Relaxed structures: Pbca ZnAs(100) on P21/c TaON(100)

1 cell of ZnAs(100) on 2 of TaON(100), with [001] along [011]; the film is strained by +0.4% and −4.6% in the plane and +1.8% along its normal. The learned potential PET-MAD placed the film on the substrate, for up to three pairs of terminations. DFT then relaxed up to 6 Å on each side of the interface, with the rest of the substrate held and the rest of the film rigid, and the same atoms of each slab alone.

The interface (32 As, 32 N, 32 O, 32 Ta and 32 Zn atoms), relaxed in r2SCAN+rVV10:
160
Lattice="5.0313 5.1739 0 -5.0313 5.1739 0 0 0 56" pbc="T T F"
O 1.349 2.797 6.942
O -3.862 5.383 6.942
O 1.169 5.383 6.942
O 1.348 7.971 6.942
Ta 0.358 3.987 8.087
Ta -2.874 6.575 8.084
Ta 2.157 6.575 8.084
Ta 0.358 9.161 8.087
N -1.252 2.757 8.677
N -1.264 5.346 8.675
N 3.767 5.346 8.675
N -1.252 7.931 8.677
N 1.22 2.645 9.43
N -3.737 5.233 9.429
N 1.295 5.233 9.429
N 1.22 7.819 9.43
Ta -0.277 1.399 10.044
Ta -2.238 3.986 10.042
Ta 2.793 3.986 10.042
Ta -0.277 6.573 10.044
O -1.636 2.288 11.17
O -0.88 4.875 11.169
O 4.152 4.875 11.169
O -1.636 7.462 11.17
O 0.858 1.373 11.823
O -3.372 3.96 11.821
O 1.659 3.96 11.821
O 0.857 6.547 11.823
Ta 0.225 4.829 12.926
Ta -2.74 7.416 12.926
Ta 2.291 7.416 12.926
Ta 0.225 10.003 12.926
N -1.226 3.582 13.658
N -1.29 6.169 13.658
N 3.742 6.169 13.658
N -1.226 8.756 13.658
N 1.226 3.473 14.217
N -3.742 6.06 14.217
N 1.29 6.06 14.217
N 1.226 8.647 14.217
Ta -0.225 2.226 14.948
Ta -2.291 4.813 14.948
Ta 2.74 4.813 14.948
Ta -0.225 7.4 14.948
O -1.652 3.083 16.072
O -0.864 5.67 16.072
O 4.168 5.67 16.072
O -1.652 8.257 16.072
O 0.864 2.208 16.69
O -3.379 4.795 16.69
O 1.652 4.795 16.69
O 0.864 7.382 16.69
Ta 0.225 0.478 17.814
Ta -2.74 3.065 17.814
Ta 2.291 3.065 17.814
Ta 0.225 5.652 17.814
N -1.29 1.818 18.545
N -1.226 4.405 18.545
N 3.805 4.405 18.545
N -1.29 6.992 18.545
N 1.29 1.709 19.105
N -3.805 4.296 19.105
N 1.226 4.296 19.105
N 1.29 6.883 19.105
Ta -0.225 3.049 19.836
Ta -2.291 5.636 19.836
Ta 2.74 5.636 19.836
Ta -0.225 8.223 19.836
O -0.854 1.324 20.949
O -1.654 3.906 20.96
O 3.374 3.901 20.952
O -0.86 6.494 20.954
O 0.88 3.021 21.586
O -3.381 5.609 21.586
O 1.649 5.614 21.577
O 0.876 8.198 21.592
Ta 0.253 1.308 22.699
Ta -2.767 3.897 22.723
Ta 2.267 3.893 22.705
Ta 0.244 6.48 22.698
N 3.82 5.229 23.316
N -1.272 2.652 23.39
N -1.223 5.222 23.371
N -1.288 7.809 23.381
N -3.797 5.149 24.041
N 1.215 5.138 23.999
N 1.28 2.546 24.074
N 1.258 7.728 24.075
Ta -2.196 6.503 24.646
Ta 2.802 6.503 24.628
Ta -0.263 3.898 24.743
Ta -0.322 9.128 24.735
O 3.368 4.953 25.71
O -1.396 5.031 25.849
O -1.208 2.337 25.935
O -1.222 7.584 25.92
As 1.291 4.116 27.078
As -4.271 4.804 27.109
Zn -0.711 1.445 27.82
Zn -2.023 4.913 27.768
Zn -1.934 7.888 27.898
Zn 1.377 6.248 28.117
As 0.317 8.287 28.749
As -0.325 3.678 28.824
As 2.985 5.67 29.94
As -2.806 6.392 29.896
Zn -3.166 4.059 30.563
Zn 0.646 5.214 30.632
Zn 0.541 2.602 30.983
Zn -0.738 9.06 30.984
As -1.064 6.7 31.543
As -1.822 2.265 31.557
As 1.449 4.103 32.835
As -4.353 4.847 32.829
Zn -2.015 5.24 33.389
Zn 1.783 6.463 33.401
Zn -0.677 1.427 33.854
Zn -1.908 7.832 33.863
As -0.348 3.787 34.422
As 0.43 8.221 34.425
As 2.947 5.634 35.713
As -2.861 6.376 35.713
Zn -3.191 4.016 36.281
Zn 0.608 5.239 36.272
Zn 0.503 2.647 36.749
Zn -0.73 9.049 36.734
As -1.837 2.261 37.308
As -1.063 6.69 37.301
As 1.449 4.103 38.6
As -4.353 4.847 38.594
Zn -2.015 5.24 39.155
Zn 1.783 6.463 39.166
Zn -0.677 1.427 39.619
Zn -1.908 7.832 39.628
As -0.348 3.787 40.187
As 0.43 8.221 40.19
As 2.947 5.634 41.478
As -2.861 6.376 41.478
Zn -3.191 4.016 42.046
Zn 0.608 5.239 42.037
Zn 0.503 2.647 42.514
Zn -0.73 9.049 42.499
As -1.837 2.261 43.073
As -1.063 6.69 43.066
As 1.477 4.111 44.314
As -4.335 4.864 44.307
Zn -2.023 5.244 44.958
Zn 1.779 6.452 44.964
Zn -0.699 1.417 45.322
Zn -1.917 7.798 45.328
As -0.295 3.822 45.926
As 0.451 8.263 45.921
As -2.757 6.379 47.336
As 2.956 5.736 47.352
Zn -2.931 3.932 47.632
Zn 0.524 5.516 47.629
Zn 0.224 2.304 47.93
Zn -1.043 8.797 47.928
As -1.029 6.694 49.049
As -1.852 2.32 49.068

The strained slab of Pbca ZnAs(100) alone (32 As and 32 Zn atoms), relaxed in r2SCAN+rVV10:
64
Lattice="5.0313 5.1739 0 -5.0313 5.1739 0 0 0 35.84" pbc="T T F"
As 1.502 4.121 6.817
As -4.333 4.898 6.788
Zn -2.256 4.948 7.928
Zn 1.546 6.229 7.926
Zn -0.403 1.305 8.243
Zn -1.999 8.11 8.254
As -0.241 3.774 8.525
As 0.451 8.311 8.511
As 2.983 5.656 9.964
As -2.808 6.417 9.954
Zn -3.202 3.995 10.51
Zn 0.602 5.196 10.502
Zn 0.504 2.666 10.931
Zn -0.703 9.03 10.919
As -1.805 2.276 11.556
As -1.018 6.694 11.55
As 1.469 4.102 12.804
As -4.332 4.846 12.799
Zn -1.994 5.239 13.359
Zn 1.803 6.462 13.37
Zn -0.656 1.426 13.823
Zn -1.887 7.831 13.832
As -0.328 3.786 14.391
As 0.45 8.22 14.394
As 2.967 5.633 15.682
As -2.84 6.375 15.682
Zn 0.629 5.238 16.241
Zn -3.17 4.015 16.25
Zn 0.524 2.646 16.718
Zn -0.71 9.048 16.703
As -1.816 2.26 17.277
As -1.043 6.689 17.27
As 1.469 4.102 18.569
As -4.332 4.846 18.564
Zn -1.994 5.239 19.124
Zn 1.803 6.462 19.136
Zn -0.656 1.426 19.589
Zn -1.887 7.831 19.597
As -0.328 3.786 20.156
As 0.45 8.22 20.159
As 2.967 5.633 21.447
As -2.84 6.375 21.448
Zn -3.17 4.015 22.016
Zn 0.629 5.238 22.007
Zn 0.524 2.646 22.483
Zn -0.71 9.048 22.468
As -1.816 2.26 23.043
As -1.043 6.689 23.036
As 1.497 4.109 24.283
As -4.315 4.863 24.276
Zn -2.002 5.243 24.927
Zn 1.8 6.451 24.933
Zn -0.678 1.416 25.292
Zn -1.896 7.797 25.297
As -0.274 3.821 25.896
As 0.471 8.262 25.891
As 2.977 5.735 27.321
As -2.736 6.378 27.305
Zn -2.91 3.931 27.602
Zn 0.545 5.515 27.599
Zn 0.245 2.303 27.9
Zn -1.022 8.796 27.898
As -1.832 2.319 29.037
As -1.008 6.693 29.018
